Relaxed crystal structures

V2O3 (Cmc21), relaxed in r2SCAN+U:
{"group": "Cmc2_1", "cell": {"a": 10.388, "b": 5.887, "c": 5.248}, "sites": [["V", "8b", 0.1674, 0.1702, 0.2815], ["O", "8b", 0.2199, 0.1138, 0.6285], ["O", "4a", 0, 0.2365, 0.229]]}

V2O3 (P-1), relaxed in r2SCAN+U:
{"group": "P-1", "cell": {"a": 3.022, "b": 7.909, "c": 12.064, "alpha": 76.24, "beta": 89.91, "gamma": 89.46}, "sites": [["V", "2i", 0.2245, 0.1045, 0.413], ["V", "2i", 0.233, 0.3564, 0.9661], ["V", "2i", 0.243, 0.0319, 0.0996], ["V", "2i", 0.2616, 0.6982, 0.7952], ["O", "2i", 0.2399, 0.1225, 0.2358], ["O", "2i", 0.2471, 0.4733, 0.1122], ["O", "2i", 0.2486, 0.124, 0.9165], ["O", "2i", 0.2632, 0.7805, 0.9385], ["O", "2i", 0.2691, 0.0696, 0.5662], ["O", "2i", 0.2695, 0.7316, 0.637]]}

V2O3 (C2/m), relaxed in r2SCAN+U:
{"group": "C2/m", "cell": {"a": 19.741, "b": 3.027, "c": 10.287, "beta": 118.15}, "sites": [["V", "2a", 0, 0, 0], ["V", "2d", 0, 0.5, 0.5], ["V", "4i", 0.6476, 0, 0.0949], ["V", "4i", 0.0556, 0, 0.782], ["V", "4i", 0.7053, 0, 0.8472], ["O", "4i", 0.5377, 0, 0.9083], ["O", "4i", 0.1073, 0, 0.1497], ["O", "4i", 0.1762, 0, 0.9654], ["O", "4i", 0.757, 0, 0.213], ["O", "4i", 0.9733, 0, 0.5947], ["O", "4i", 0.5953, 0, 0.7117]]}

V2O3 (C2/m), relaxed in r2SCAN+U:
{"group": "C2/m", "cell": {"a": 18.203, "b": 3.038, "c": 11.66, "beta": 121.31}, "sites": [["V", "2a", 0, 0, 0], ["V", "2c", 0, 0, 0.5], ["V", "4i", 0.6769, 0, 0.9897], ["V", "4i", 0.5026, 0, 0.7857], ["V", "4i", 0.6365, 0, 0.7237], ["O", "4i", 0.1105, 0, 0.8414], ["O", "4i", 0.5712, 0, 0.9925], ["O", "4i", 0.7494, 0, 0.8979], ["O", "4i", 0.506, 0, 0.6204], ["O", "4i", 0.9448, 0, 0.8011], ["O", "4i", 0.1281, 0, 0.6189]]}

V2O3 (P21/m), relaxed in r2SCAN+U:
{"group": "P2_1/m", "cell": {"a": 8.942, "b": 3.033, "c": 9.736, "beta": 94.76}, "sites": [["V", "2e", 0.9329, 0.25, 0.1294], ["V", "2e", 0.2363, 0.75, 0.1822], ["V", "2e", 0.641, 0.75, 0.0575], ["V", "2e", 0.0892, 0.25, 0.4144], ["O", "2e", 0.1344, 0.25, 0.0276], ["O", "2e", 0.4196, 0.75, 0.0811], ["O", "2e", 0.7273, 0.25, 0.1587], ["O", "2e", 0.0176, 0.75, 0.2424], ["O", "2e", 0.2609, 0.25, 0.2986], ["O", "2e", 0.1178, 0.75, 0.534]]}

V2O3 (C2/m), relaxed in r2SCAN:
{"group": "C2/m", "cell": {"a": 18.079, "b": 3.02, "c": 11.587, "beta": 121.4}, "sites": [["V", "2a", 0, 0, 0], ["V", "2c", 0, 0, 0.5], ["V", "4i", 0.6789, 0, 0.9891], ["V", "4i", 0.5062, 0, 0.7911], ["V", "4i", 0.6365, 0, 0.7247], ["O", "4i", 0.1105, 0, 0.8413], ["O", "4i", 0.5722, 0, 0.9971], ["O", "4i", 0.75, 0, 0.8932], ["O", "4i", 0.5053, 0, 0.6198], ["O", "4i", 0.9458, 0, 0.7993], ["O", "4i", 0.1292, 0, 0.6211]]}
